Relaxed point defects in GaIn4As5 (Imm2)

Each is one defect in a periodic cell, named by the atoms that it adds and removes. Nearby atoms may have rearranged, and its site needn't be the most stable one. Unless it was free, the lattice is the bulk crystal's, which may come from another functional.

One As vacancy (As24Ga5In20, charge +3), relaxed in r2SCAN+rVV10:
49
Lattice="-8.4646 0 5.999 2.1161 10.6013 2.9995 -4.2323 0 -11.9981" pbc="T T T"
In -6.337 2.461 -8.697
As -4.222 6.303 -7.506
As -8.505 1.949 -7.436
As -4.164 1.954 -7.444
Ga -12.117 0.028 -6.314
In -4.177 4.146 -5.957
In -8.456 4.158 -5.96
In -4.237 8.116 -5.688
As -2.163 0.018 -4.698
As -10.416 0.005 -4.615
As -6.321 4.243 -4.47
As -2.099 4.236 -4.395
As -10.554 4.274 -4.429
As -6.41 8.617 -4.414
As -2.055 8.623 -4.429
In -2.127 2.006 -3.01
In -10.525 2.095 -3.015
In -6.347 2.083 -3.004
In -6.353 6.384 -2.965
Ga -6.215 10.585 -2.972
Ga -2.159 10.587 -2.986
In -10.505 6.426 -2.947
In -2.08 6.412 -2.943
As -4.186 10.596 -1.608
As -4.225 6.363 -1.457
As -8.451 1.995 -1.441
As -4.226 2.025 -1.417
As -8.438 6.325 -1.411
As 0.004 6.409 -1.39
Ga -4.803 0.008 -0.28
Ga -8.555 0.002 -0.043
In -8.48 4.142 0.042
In -4.29 4.212 0.035
In 0.058 4.231 0.046
In -8.425 8.509 -0.018
In -4.249 8.513 0.01
In -0.016 8.63 -0.012
As -6.523 0.003 1.399
As -2.12 4.284 1.498
As -6.373 4.293 1.569
As -6.354 8.618 1.565
As -2.112 8.602 1.583
In -6.362 2.119 2.969
In -2.174 6.422 3.048
In -6.381 6.455 3.039
As -8.479 2.05 4.57
As -4.269 6.325 4.565
In -4.265 8.494 5.984
As -6.382 8.605 7.583

One As vacancy (As24Ga5In20, charge -3), relaxed in r2SCAN+rVV10:
49
Lattice="-8.4646 0 5.999 2.1161 10.6013 2.9995 -4.2323 0 -11.9981" pbc="T T T"
In -6.302 1.924 -9.003
In -2.777 6.687 -8.713
As -4.214 10.4 -7.587
As -8.446 2.014 -7.407
As -4.239 2.156 -7.377
In -4.49 4.785 -6.26
In -3.965 7.978 -6.183
Ga -4.212 0.113 -6.002
In -8.507 4.235 -5.874
As -2.108 0.04 -4.627
As -2.302 4.317 -4.553
As -6.196 8.546 -4.534
As -6.354 4.227 -4.383
As -2.106 8.681 -4.363
As -10.618 4.39 -4.28
Ga -6.33 10.546 -3.06
In -6.388 2.024 -2.971
In -10.625 2.069 -3.008
In -2.121 2.156 -3.03
In -6.499 6.43 -2.958
In -2.074 6.417 -2.985
As -8.458 10.585 -1.673
As -4.241 10.588 -1.646
As -8.709 6.41 -1.494
As -4.281 6.366 -1.467
As -4.238 1.926 -1.447
As -8.506 2.015 -1.401
As 0.061 6.353 -1.417
Ga -8.457 0.002 0.013
In -4.271 4.158 -0.023
In -8.553 4.262 0.035
In -8.484 8.531 0.045
In -4.158 8.525 0.038
In -0.005 8.582 0.033
In 0.054 4.148 0.069
As -2.148 4.107 1.497
As -6.384 4.243 1.555
As -6.32 8.606 1.565
As -2.078 8.419 1.664
In -6.313 2.015 2.997
Ga -2.043 10.504 2.976
Ga 2.093 10.583 2.966
In -6.228 6.413 3.064
In -1.531 6.088 3.187
As -4.191 10.572 4.323
As -8.448 2.003 4.544
As -4 6.308 4.488
In -4.143 8.481 5.98
As -6.293 8.601 7.517

One As vacancy (As24Ga5In20, charge +1), relaxed in r2SCAN+rVV10:
49
Lattice="-8.4646 0 5.999 2.1161 10.6013 2.9995 -4.2323 0 -11.9981" pbc="T T T"
In -6.406 2.052 -8.977
In -2.632 6.496 -8.719
As -4.214 1.925 -7.533
As -8.508 2.023 -7.404
In -4.19 8.482 -6.143
In -8.53 4.249 -5.947
In -4.218 3.853 -5.785
As -6.292 8.581 -4.515
As -2.114 8.564 -4.501
As -6.391 4.249 -4.427
As -2.052 4.264 -4.434
As -10.652 4.351 -4.352
In -10.524 2.063 -3.075
In -6.324 2.029 -2.966
In -2.13 2.013 -3.005
In -6.442 6.448 -2.976
Ga -6.297 10.597 -3.029
Ga -2.145 10.565 -3.035
In -2.11 6.434 -2.95
As -8.435 10.585 -1.709
As -0.021 10.588 -1.702
As -4.212 10.578 -1.642
As -8.66 6.386 -1.5
As -8.463 1.997 -1.448
As -4.213 2.013 -1.398
As -4.275 6.357 -1.447
As 0.052 6.376 -1.446
In -8.43 4.218 -0.038
In -0.001 4.174 0.017
In -8.431 8.542 -0.019
In -4.209 8.512 0.032
In 0.012 8.578 0.008
In -4.2 4.217 0.07
As -2.12 0.006 1.31
As -6.344 4.252 1.553
As -2.061 4.284 1.629
As -6.333 8.604 1.561
As -2.084 8.558 1.605
In -6.358 2.031 2.976
In -6.259 6.416 3.025
Ga -6.347 10.598 2.986
Ga -2.129 10.576 2.981
In -1.71 6.434 3.179
As -4.253 10.574 4.348
As -8.467 2.003 4.538
As -4.05 6.368 4.527
Ga -8.454 0.004 5.951
In -4.256 8.508 6.033
As -6.379 8.56 7.615

One As vacancy (As24Ga5In20, charge -1), relaxed in r2SCAN+rVV10:
49
Lattice="-8.4646 0 5.999 2.1161 10.6013 2.9995 -4.2323 0 -11.9981" pbc="T T T"
In -6.374 2.011 -8.97
In -2.448 6.746 -8.577
As -4.242 1.936 -7.449
As -8.481 2.054 -7.341
In -4.555 4.379 -6.359
In -3.95 8.307 -6.402
In -8.61 4.264 -5.757
As -10.548 0.006 -4.745
As -2.325 4.321 -4.687
As -6.115 8.555 -4.641
As -2.079 8.581 -4.49
As -6.371 4.208 -4.403
As -10.75 4.432 -4.181
In -2.191 2.135 -3.127
Ga -6.264 10.544 -3.069
In -6.349 2.01 -2.972
In -10.598 2.051 -3.021
In -2.088 6.366 -3.047
In -6.348 6.452 -3.043
Ga -2.139 10.559 -3.016
As -0.022 10.563 -1.654
As -4.203 10.517 -1.602
As -8.479 6.419 -1.484
As -4.222 6.353 -1.465
As -8.486 1.988 -1.429
As -4.219 1.963 -1.428
As 0.012 6.356 -1.445
In -8.516 4.229 -0.016
In -4.261 4.187 0.023
In -8.392 8.583 -0.002
In -0.019 4.193 0.08
In -4.105 8.451 0.109
In -0.029 8.537 0.071
As -2.106 0.01 1.318
As -6.393 4.24 1.551
As -2.151 4.238 1.612
As -6.288 8.612 1.58
As -2.032 8.335 1.805
In -6.321 2.042 3.02
In -6.303 6.408 3.033
Ga -2.08 10.512 2.962
Ga -6.34 10.597 3.027
In -1.74 6.039 3.541
As -4.208 10.6 4.348
As -8.507 2.085 4.487
As -4.186 6.321 4.604
Ga -8.481 0.071 5.904
In -4.16 8.535 6.022
As -6.315 8.629 7.547

One As vacancy (As24Ga5In20, charge -2, atomic moments summing to 0.6 μB), loosely relaxed in r2SCAN+rVV10:
49
Lattice="-8.4646 0 5.999 2.1161 10.6013 2.9995 -4.2323 0 -11.9981" pbc="T T T"
In -6.308 1.918 -8.989
In -2.732 6.616 -8.82
As -4.208 10.386 -7.592
As -8.456 2.011 -7.417
As -4.24 2.17 -7.382
In -4.437 4.758 -6.18
In -4.074 8.003 -6.155
Ga -4.247 0.106 -6.025
In -8.475 4.227 -5.891
As -2.133 0.019 -4.658
As -2.264 4.306 -4.52
As -6.231 8.55 -4.497
As -6.353 4.211 -4.366
As -2.12 8.647 -4.408
As -10.61 4.351 -4.339
In -10.617 2.071 -3.003
In -2.137 2.12 -3.042
In -6.517 6.412 -2.956
In -2.075 6.417 -2.972
Ga -6.327 10.573 -3.035
In -6.367 2.02 -2.936
As -8.459 10.593 -1.669
As -4.233 10.594 -1.634
As -8.74 6.408 -1.493
As -4.286 6.358 -1.461
As -4.215 1.946 -1.414
As -8.503 2.012 -1.402
As 0.075 6.361 -1.424
Ga -8.466 0.001 0.01
In 0.037 4.146 0.039
In -4.244 4.18 0.018
In -8.548 4.255 0.029
In -8.477 8.536 0.028
In -4.172 8.516 0.03
In -0.002 8.585 0.023
As -2.105 4.138 1.556
As -6.378 4.247 1.553
As -2.082 8.455 1.644
As -6.322 8.601 1.566
In -6.328 2.016 2.996
Ga -2.051 10.515 2.987
Ga 2.101 10.581 2.964
In -6.215 6.41 3.055
In -1.525 6.2 3.179
As -4.203 10.575 4.324
As -8.469 1.994 4.532
As -3.966 6.313 4.49
In -4.147 8.488 5.975
As -6.293 8.614 7.505

One As vacancy (As24Ga5In20, charge -4, atomic moments summing to 0.6 μB), relaxed in r2SCAN+rVV10:
49
Lattice="-8.4646 0 5.999 2.1161 10.6013 2.9995 -4.2323 0 -11.9981" pbc="T T T"
In -6.293 1.936 -9.022
In -2.717 6.532 -8.643
As -8.438 2.006 -7.423
As -4.256 2.117 -7.353
In -4.357 4.792 -6.359
In -4.121 7.951 -6.262
Ga -4.214 0.043 -6.031
In -8.475 4.226 -5.912
As -6.364 0.001 -4.657
As -2.107 0.016 -4.631
As -6.283 4.255 -4.463
As -2.264 4.288 -4.543
As -6.24 8.595 -4.496
As -2.178 8.637 -4.425
As -10.576 4.346 -4.325
In -10.646 2.068 -2.981
In -6.379 2.071 -3.011
In -2.108 2.136 -3.029
In -6.454 6.427 -2.984
In -2.07 6.414 -3.002
Ga -6.367 10.564 -3.03
As -8.481 10.592 -1.641
As -4.243 1.958 -1.459
As -8.628 6.383 -1.493
As -4.257 6.371 -1.472
As -8.492 2.013 -1.413
As 0.032 6.353 -1.401
Ga -8.453 0.004 0.012
In -8.517 4.248 0.046
In -4.214 4.175 -0.007
In -8.509 8.514 0.042
In -4.178 8.544 0.023
In 0.039 4.146 0.089
In 0.003 8.579 0.062
As -6.35 4.242 1.556
As -2.131 4.182 1.567
As -2.106 8.461 1.647
As -6.342 8.607 1.563
In -6.318 2.021 3.005
Ga -2.056 10.538 2.961
Ga 2.087 10.566 2.977
In -6.269 6.417 3.073
In -1.537 6.225 3.289
As -4.199 10.575 4.33
As 0.005 10.427 4.389
As -4.057 6.341 4.498
As -8.451 1.991 4.561
In -4.187 8.494 6.019
As -6.313 8.546 7.582

One Ga vacancy (As25Ga4In20, charge -3), loosely relaxed in r2SCAN+rVV10:
49
Lattice="-8.4646 0 5.999 2.1161 10.6013 2.9995 -4.2323 0 -11.9981" pbc="T T T"
In -6.403 1.946 -9.064
As -4.242 1.987 -7.484
As -8.476 1.975 -7.438
As -4.191 6.392 -7.438
In -4.29 8.667 -6.059
Ga -4.191 0.006 -6.018
In -8.483 4.166 -5.986
In -4.218 4.176 -6.015
Ga -8.485 0.001 -5.918
As -10.684 0.02 -4.823
As -6.309 0.005 -4.658
As -6.341 4.245 -4.451
As -2.122 8.636 -4.488
As -10.602 4.239 -4.443
As -2.119 4.224 -4.419
As -6.362 8.632 -4.427
In -10.554 1.961 -3.071
In -10.582 6.523 -3.109
In -6.335 2.049 -2.979
In -6.354 6.434 -2.977
In -2.095 6.453 -3.005
In -1.994 2.038 -2.901
As 0.004 10.594 -1.63
As -8.494 6.389 -1.456
As -8.475 2.004 -1.429
As -4.226 1.973 -1.427
As -4.222 6.365 -1.438
As -0.005 6.36 -1.41
In 0.013 4.044 -0.089
In -8.439 8.667 -0.079
Ga -8.465 0.002 0.019
In -8.461 4.215 0.023
In -4.202 4.164 0.036
In -4.214 8.562 0.026
Ga -4.236 0 0.105
In 0.123 8.543 0.102
As -2.033 0.008 1.18
As -6.339 4.222 1.579
As -2.074 4.231 1.563
As -6.36 8.613 1.566
As -2.108 8.633 1.579
In -6.346 6.414 3.04
In -2.089 6.421 3.024
In -6.476 2.035 3.102
As -4.269 10.599 4.382
As -4.216 6.387 4.58
As -8.472 1.678 4.767
In -4.363 8.557 6.111
As -6.359 8.907 7.776

One In vacancy (As25Ga5In19, charge -3), loosely relaxed in r2SCAN+rVV10:
49
Lattice="-8.4646 0 5.999 2.1161 10.6013 2.9995 -4.2323 0 -11.9981" pbc="T T T"
In -6.369 2.202 -9.073
As -8.471 2.033 -7.452
As -4.242 2.006 -7.467
As -4.241 6.374 -7.457
Ga -8.464 0.033 -6.017
Ga -4.215 0.021 -6.012
In -4.216 4.192 -5.98
In -4.219 8.562 -6.002
In -8.627 4.197 -5.894
As -10.591 0.039 -4.67
As -10.968 4.27 -4.707
As -6.348 0.005 -4.647
As -6.383 4.246 -4.465
As -2.107 4.222 -4.403
As -6.352 8.617 -4.436
As -2.107 8.585 -4.397
In -10.598 2.21 -3.1
In -10.588 6.286 -3.07
In -6.336 2.065 -2.972
In -6.342 6.408 -2.96
In -1.993 2.013 -2.895
In -1.97 6.391 -2.859
As 0.003 10.592 -1.631
As -8.5 2.009 -1.459
As -4.218 2.011 -1.419
As -4.215 6.343 -1.431
As -8.495 6.367 -1.445
As 0.002 6.043 -1.161
In 0.006 8.428 -0.07
In -4.221 8.535 0.027
In -8.47 8.592 -0.007
In -8.433 4.185 0.053
In -4.089 4.185 0.144
As -6.363 0.024 1.347
As -1.737 4.249 1.307
As -2.102 0.03 1.35
As -6.307 4.235 1.592
As -6.364 8.57 1.586
As -2.097 8.595 1.578
In -2.129 6.271 2.929
Ga -6.363 10.596 2.979
Ga -2.103 10.598 3.001
In -6.474 2.038 3.1
In -6.48 6.387 3.148
As -4.223 6.343 4.537
As -8.469 2.255 4.789
Ga -8.463 0.072 5.886
In -4.251 8.538 5.987
As -6.364 8.59 7.566

One In vacancy (As25Ga5In19, charge -2, atomic moments summing to 0.6 μB), loosely relaxed in r2SCAN+rVV10:
49
Lattice="-8.4646 0 5.999 2.1161 10.6013 2.9995 -4.2323 0 -11.9981" pbc="T T T"
In -6.352 2.198 -9.074
As -8.461 2.023 -7.467
As -4.237 1.999 -7.45
As -4.249 6.375 -7.441
Ga -8.463 0.034 -6.014
Ga -4.22 0.017 -5.996
In -4.232 4.189 -5.978
In -4.218 8.569 -5.991
In -8.622 4.194 -5.944
As -10.59 0.028 -4.672
As -10.939 4.275 -4.682
As -6.348 0.003 -4.639
As -6.396 4.245 -4.456
As -2.106 4.226 -4.395
As -6.349 8.619 -4.435
As -2.101 8.582 -4.389
In -10.613 2.183 -3.096
In -10.621 6.334 -3.06
In -6.332 2.064 -2.973
In -6.346 6.415 -2.966
In -1.998 2.026 -2.894
In -1.971 6.396 -2.855
As 0.006 10.594 -1.621
As -8.494 2.015 -1.465
As -8.497 6.354 -1.458
As -4.206 2.013 -1.41
As -4.21 6.342 -1.429
As 0.014 6.025 -1.148
In -0.005 8.424 -0.075
In -8.44 4.184 0.049
In -4.226 8.535 0.032
In -8.483 8.583 -0.012
In -4.085 4.192 0.136
As -6.37 0.021 1.339
As -1.704 4.241 1.306
As -2.101 0.027 1.354
As -6.296 4.237 1.587
As -6.373 8.57 1.578
As -2.098 8.591 1.576
In -2.128 6.269 2.92
Ga -6.376 10.597 2.975
Ga -2.105 10.594 3.005
In -6.474 2.038 3.09
In -6.492 6.394 3.135
As -4.225 6.349 4.522
As -8.453 2.26 4.798
Ga -8.467 0.074 5.898
In -4.247 8.54 5.982
As -6.364 8.603 7.549

One interstitial As atom (As26Ga5In20, charge +1), loosely relaxed in r2SCAN+rVV10:
51
Lattice="-8.4646 0 5.999 2.1161 10.6013 2.9995 -4.2323 0 -11.9981" pbc="T T T"
In -6.401 2.114 -8.929
As -4.218 1.92 -7.483
As -4.205 6.337 -7.527
As -8.48 1.949 -7.373
In -4.022 8.562 -6.174
In -4.214 4.162 -6.063
In -8.411 4.122 -5.926
As -2.131 0.04 -4.628
As -10.593 4.027 -4.511
As -6.284 4.2 -4.457
As -2.119 4.34 -4.513
As -6.134 8.529 -4.534
As -2.02 8.599 -4.458
In -2.256 2.17 -3.099
Ga -6.073 10.483 -3.111
In -10.567 1.866 -3.04
In -6.365 2.029 -3.013
In -10.544 6.134 -3.018
In -6.297 6.383 -3.01
Ga -2.059 10.554 -3.003
In -2.106 6.453 -2.939
As -10.031 9.406 -2.184
As -4.113 10.572 -1.648
As -8.475 1.907 -1.452
As -8.411 6.25 -1.47
As -7.894 10.304 -1.474
As -4.295 2.03 -1.439
As -4.228 6.34 -1.422
As 0.004 6.501 -1.346
Ga -0.726 0.561 -0.054
Ga -4.542 0.047 -0.039
In -8.433 4.087 0.008
In -0.058 4.299 0.046
In -4.192 8.522 0.002
In -4.275 4.181 0.064
In 0.04 8.692 0.144
In -8.228 8.268 0.209
As -2.584 0.12 1.389
As -6.373 4.204 1.624
As -2.152 4.259 1.582
As -2.129 8.648 1.607
As -6.175 8.501 1.74
In -6.322 1.999 3.042
In -2.136 6.433 3.024
Ga -6.423 10.557 3.023
In -6.315 6.323 3.168
As -8.581 2.23 4.41
As -4.391 10.584 4.396
As -4.186 6.296 4.634
In -4.054 8.522 5.992
As -6.158 8.391 7.58

One interstitial As atom (As26Ga5In20, charge -1), loosely relaxed in r2SCAN+rVV10:
51
Lattice="-8.4646 0 5.999 2.1161 10.6013 2.9995 -4.2323 0 -11.9981" pbc="T T T"
As -5.185 0.142 -10.001
In -6.252 2.241 -8.987
As -8.43 1.987 -7.551
As -4.222 6.129 -7.421
As -4.172 2.016 -7.349
In -8.458 4.163 -6.062
Ga -8.262 0.045 -6.034
Ga -12.328 0.185 -5.999
In -4.477 8.288 -5.943
In -4.121 4.087 -5.831
As -6.257 0.006 -4.656
As -10.266 0.094 -4.666
As -6.365 4.202 -4.481
As -10.542 4.29 -4.461
As -2.226 8.567 -4.49
As -2.056 4.245 -4.272
As -6.466 8.595 -4.337
Ga -2.098 10.546 -3.053
In -10.566 2.108 -2.98
In -6.359 2.052 -2.978
In -6.429 6.345 -2.981
In -10.598 6.469 -2.963
In -2.141 1.984 -2.936
In -2.046 6.493 -2.914
As -0.054 10.591 -1.66
As -4.269 6.316 -1.533
As -8.469 2.042 -1.407
As -4.275 1.981 -1.393
As -8.504 6.375 -1.399
As 0.05 6.443 -1.366
In -4.43 8.486 -0.117
Ga -8.569 0.031 -0.013
In -4.231 4.203 0.003
In 0.028 4.227 0.022
In -8.559 8.631 -0.045
In -8.488 4.203 0.084
In -0.069 8.626 0.103
As -6.545 0.022 1.358
As -2.355 8.604 1.412
As -2.113 4.356 1.515
As -6.459 8.653 1.545
As -6.326 4.333 1.556
In -6.353 2.114 2.931
In -2.086 6.519 3.018
Ga -2.444 10.554 2.954
In -6.331 6.499 3.051
As -0.494 9.485 3.748
As -8.422 2.076 4.521
As -4.202 6.422 4.571
In -4.327 8.589 6.054
As -6.4 8.728 7.655

One interstitial As atom (As26Ga5In20, charge -3), relaxed in r2SCAN+rVV10:
51
Lattice="-8.4646 0 5.999 2.1161 10.6013 2.9995 -4.2323 0 -11.9981" pbc="T T T"
In -6.262 2.034 -8.954
As -4.303 6.363 -7.465
As -8.401 2.002 -7.386
As -4.165 1.999 -7.408
Ga -8.51 0.032 -5.983
Ga -4.227 0.006 -6.002
In -8.491 4.184 -5.962
In -4.27 8.545 -5.997
In -4.329 4.205 -5.942
As -2.135 0.046 -4.668
As -6.368 0.123 -4.698
As -10.638 0.024 -4.643
As -2.132 4.287 -4.602
As -10.617 4.252 -4.477
As -6.449 8.716 -4.52
As -6.415 4.333 -4.397
As -2.173 8.589 -4.397
In -10.53 2.09 -2.995
In -6.291 2.119 -2.974
In -1.945 2.147 -3.044
In -2.029 6.326 -2.967
In -10.669 6.433 -3.029
In -6.397 6.582 -3.024
As -4.112 1.853 -1.568
As -8.565 6.438 -1.525
As -4.261 6.544 -1.536
As 0.108 6.499 -1.464
As -8.416 2.064 -1.428
In 0.098 4.143 -0.224
Ga -8.529 0.027 -0.057
In -4.298 8.691 -0.056
Ga -0.094 0.04 0.018
In -8.179 4.287 -0.013
In -8.539 8.567 -0.002
In -0.087 8.605 0.001
As -5.599 5.402 0.199
In -4.201 3.303 0.624
As -1.888 4.158 1.505
As -2.197 8.534 1.528
As -6.413 8.679 1.519
As -7.525 4.043 2.513
In -5.803 2.124 2.558
In -6.211 6.308 2.777
In -2.143 6.318 2.933
Ga -2.18 10.51 2.92
As -4.312 10.522 4.258
As -0.08 10.584 4.354
As -8.248 1.87 4.45
As -4.233 6.321 4.519
In -4.363 8.536 5.95
As -6.445 8.645 7.569

One interstitial As atom (As26Ga5In20, charge -2, atomic moments summing to 0.5 μB), loosely relaxed in r2SCAN+rVV10:
51
Lattice="-8.4646 0 5.999 2.1161 10.6013 2.9995 -4.2323 0 -11.9981" pbc="T T T"
In -6.204 2.001 -8.985
As -4.298 6.358 -7.482
As -8.347 1.987 -7.419
As -4.147 2.007 -7.405
Ga -8.473 0.023 -5.997
Ga -4.218 0.011 -6.006
In -8.498 4.175 -5.987
In -4.256 8.527 -6.003
In -4.335 4.215 -5.948
As -10.601 0.033 -4.659
As -6.345 0.128 -4.69
As -2.129 0.068 -4.662
As -2.141 4.298 -4.592
As -10.627 4.252 -4.499
As -6.423 8.701 -4.52
As -6.426 4.325 -4.406
As -2.159 8.605 -4.412
In -10.527 2.097 -3.009
In -6.274 2.124 -2.967
In -1.978 2.163 -3.041
In -10.667 6.431 -3.043
In -2.054 6.357 -2.98
In -6.391 6.566 -3.023
As -4.124 1.87 -1.499
As -8.569 6.465 -1.536
As -4.262 6.532 -1.525
As 0.088 6.509 -1.483
As -8.412 2.08 -1.441
In 0.076 4.178 -0.223
In -4.285 8.693 -0.062
Ga -8.512 0.068 -0.043
In -8.232 4.303 -0.049
In -8.519 8.587 -0.002
In -0.071 8.618 -0.009
As -5.652 5.428 0.214
In -4.329 3.329 0.689
As -1.955 4.126 1.485
As -2.182 8.514 1.515
As -6.394 8.725 1.524
As -7.472 4.079 2.455
In -6.039 1.97 2.811
In -6.216 6.376 2.797
In -2.139 6.294 2.921
Ga -2.13 10.477 2.913
Ga 2.073 10.59 3.012
As -4.266 10.502 4.248
As -0.038 10.558 4.335
As -8.3 1.871 4.489
As -4.227 6.315 4.503
In -4.322 8.512 5.947
As -6.417 8.631 7.536

One interstitial Ga atom (As25Ga6In20, charge +3), relaxed in r2SCAN+rVV10:
51
Lattice="-8.4646 0 5.999 2.1161 10.6013 2.9995 -4.2323 0 -11.9981" pbc="T T T"
In -6.35 2.002 -8.999
As -8.46 1.984 -7.448
As -4.243 1.961 -7.449
As -4.194 6.351 -7.404
Ga -4.229 0 -6.003
In -4.238 4.136 -6.01
In -8.473 4.167 -6.008
In -4.273 8.566 -6.019
As -10.599 0.02 -4.699
As -6.364 0.03 -4.707
As -6.354 4.19 -4.493
As -6.377 8.645 -4.471
As -10.534 4.217 -4.412
As -2.177 4.202 -4.407
As -2.202 8.604 -4.405
In -6.332 6.399 -3.17
In -10.61 2.014 -2.994
In -6.351 2.039 -3.014
In -2.097 1.988 -3.01
In -10.657 6.421 -3.049
In -1.999 6.398 -3.035
Ga -6.367 10.593 -3.016
As 0.001 10.555 -1.683
As -8.476 1.902 -1.492
As -4.234 1.913 -1.495
As -4.27 6.338 -1.452
As -8.353 6.323 -1.363
As -0.028 6.338 -1.36
Ga -8.451 0.002 0.033
Ga -0.006 0.001 -0.01
In -8.577 4.011 0.028
In -4.104 4.036 -0.02
In 0 8.562 0.028
In -8.608 8.652 0.004
In -4.144 8.652 -0.029
In 0.031 4.131 0.064
Ga -6.301 6.352 0.077
As -6.349 4.236 1.503
As -6.387 8.54 1.504
As -2.083 4.215 1.588
As -2.106 8.581 1.584
In -2.063 6.391 3.012
Ga -2.09 10.575 2.986
In -6.346 1.932 3.054
In -6.36 6.388 3.179
As -4.219 10.584 4.296
As 0.002 10.593 4.316
As -8.474 1.992 4.555
As -4.17 6.36 4.556
In -4.249 8.554 5.985
As -6.334 8.623 7.563

One interstitial In atom (As25Ga5In21, charge +3), relaxed in r2SCAN+rVV10:
51
Lattice="-8.4646 0 5.999 2.1161 10.6013 2.9995 -4.2323 0 -11.9981" pbc="T T T"
In -6.345 2.041 -8.998
As -4.239 2.007 -7.453
As -8.444 2.017 -7.434
As -4.219 6.391 -7.409
Ga -8.467 0.028 -6.008
Ga -4.223 0.049 -6.012
In -8.476 4.199 -5.995
In -4.245 4.181 -6.015
In -4.265 8.6 -6.02
As -2.127 0.013 -4.67
As -10.593 0.077 -4.709
As -6.349 0.07 -4.706
As -6.353 4.222 -4.487
As -6.363 8.684 -4.467
As -2.173 4.244 -4.424
As -10.557 4.255 -4.432
As -2.184 8.66 -4.422
In -6.328 6.436 -3.172
In -1.952 6.447 -3.083
In -10.707 6.46 -3.078
In -2.107 2.045 -3.001
In -10.61 2.065 -3
In -6.34 2.071 -3.01
As -8.471 1.96 -1.499
As -4.235 1.958 -1.48
As -8.466 6.379 -1.457
As -4.19 6.373 -1.497
As -0.037 6.392 -1.35
Ga -4.205 0.017 -0.006
Ga -0.014 0.037 -0.005
In -8.578 4.069 0.01
In -4.112 4.073 0.006
In 0.017 4.169 0.049
In 0.005 8.619 0.034
In -8.596 8.713 -0.014
In -4.109 8.698 -0.028
Ga -8.462 0.109 0.076
In -6.318 6.41 0.085
As -6.334 0.01 1.308
As -2.115 0.028 1.325
As -6.362 4.209 1.577
As -2.082 4.251 1.591
As -2.093 8.625 1.597
As -6.37 8.654 1.552
In -2.077 6.427 3.014
In -6.341 1.918 3.096
In -6.355 6.438 3.219
As -8.486 2.022 4.56
As -4.166 6.391 4.576
In -4.24 8.581 5.995
As -6.334 8.671 7.557

One interstitial In atom (As25Ga5In21, charge +1), relaxed in r2SCAN+rVV10:
51
Lattice="-8.4646 0 5.999 2.1161 10.6013 2.9995 -4.2323 0 -11.9981" pbc="T T T"
In -6.335 2.043 -9.003
As -8.458 1.997 -7.469
As -4.239 1.991 -7.436
As -4.193 6.371 -7.434
Ga -8.406 0.03 -6.028
In -4.237 4.181 -5.99
In -4.244 8.57 -6.013
In -8.437 4.106 -5.929
As -10.588 0.15 -4.795
As -10.574 4.284 -4.451
As -6.324 4.216 -4.417
As -2.126 4.24 -4.442
As -6.329 8.637 -4.419
As -2.134 8.606 -4.443
In -6.293 2.019 -3.007
In -2.134 2.04 -2.996
In -10.629 2.096 -3.024
In -6.377 6.42 -3.024
In -10.568 6.451 -2.992
Ga -2.095 10.593 -3.023
In -2.351 6.421 -2.787
As -4.203 10.597 -1.679
As -0.016 10.596 -1.652
As -8.475 1.809 -1.548
As -8.465 6.368 -1.461
As -4.233 1.976 -1.415
As 0 6.372 -1.413
As -4.415 6.354 -1.29
In -8.47 3.958 -0.15
Ga -0.043 0.027 -0.058
In -8.471 8.779 -0.139
In -0.003 4.184 0.031
In -4.246 8.61 0.047
In -0.018 8.564 0.023
In -4.239 4.115 0.085
As -2.118 0.01 1.327
In -8.456 6.377 1.523
As -6.368 4.219 1.588
As -2.108 4.241 1.571
As -6.356 8.578 1.604
As -2.126 8.613 1.576
In -6.363 2.014 3.009
In -2.039 6.417 3.005
Ga -6.364 10.546 3.044
Ga -2.109 10.588 3.003
In -6.092 6.395 3.242
As -4.235 10.592 4.328
As -8.485 2.021 4.543
As -4.016 6.355 4.723
In -4.216 8.61 6.053
As -6.359 8.631 7.552

In in place of one As atom (As24Ga5In21, charge -2), relaxed in r2SCAN+rVV10:
50
Lattice="-8.4646 0 5.999 2.1161 10.6013 2.9995 -4.2323 0 -11.9981" pbc="T T T"
In -6.362 2.034 -8.957
As -8.499 2.024 -7.394
As -4.226 1.988 -7.384
As -4.249 6.345 -7.375
In -8.515 4.206 -5.98
In -4.189 4.157 -5.955
In -4.216 8.581 -5.955
As -6.343 0.011 -4.675
As -6.375 4.265 -4.487
As -2.094 4.229 -4.377
As -10.591 4.255 -4.389
As -6.358 8.591 -4.406
As -2.098 8.566 -4.375
In -10.606 2.027 -2.982
In -6.382 2.085 -3.039
In -6.404 6.404 -2.976
Ga -10.502 10.571 -3
Ga -6.328 10.599 -3.004
Ga -2.095 10.581 -2.987
In -2.111 2.025 -2.938
In -10.621 6.447 -2.941
In -2.053 6.407 -2.917
As -8.399 10.594 -1.657
As -0.016 10.592 -1.628
As -4.301 2.013 -1.481
As -4.253 6.34 -1.487
As -8.481 1.988 -1.439
As 0.049 6.343 -1.372
As -8.497 6.354 -1.401
In -4.252 8.527 -0.054
Ga -4.303 0.018 -0.025
In 0.004 4.125 0.05
In -8.469 4.162 0.044
In -4.181 4.182 0.006
In -8.479 8.562 0.026
In 0.026 8.556 0.057
As -6.415 0.006 1.301
In -2.122 0.011 1.271
As -6.317 4.26 1.529
As -2.173 8.646 1.499
As -2.099 4.276 1.594
As -6.347 8.613 1.558
In -6.324 2.057 2.963
In -6.341 6.422 3.022
In -2.06 6.476 2.975
Ga -6.392 10.596 3.006
As -8.404 1.976 4.536
As -4.195 6.356 4.507
In -4.188 8.538 5.953
As -6.267 8.594 7.528
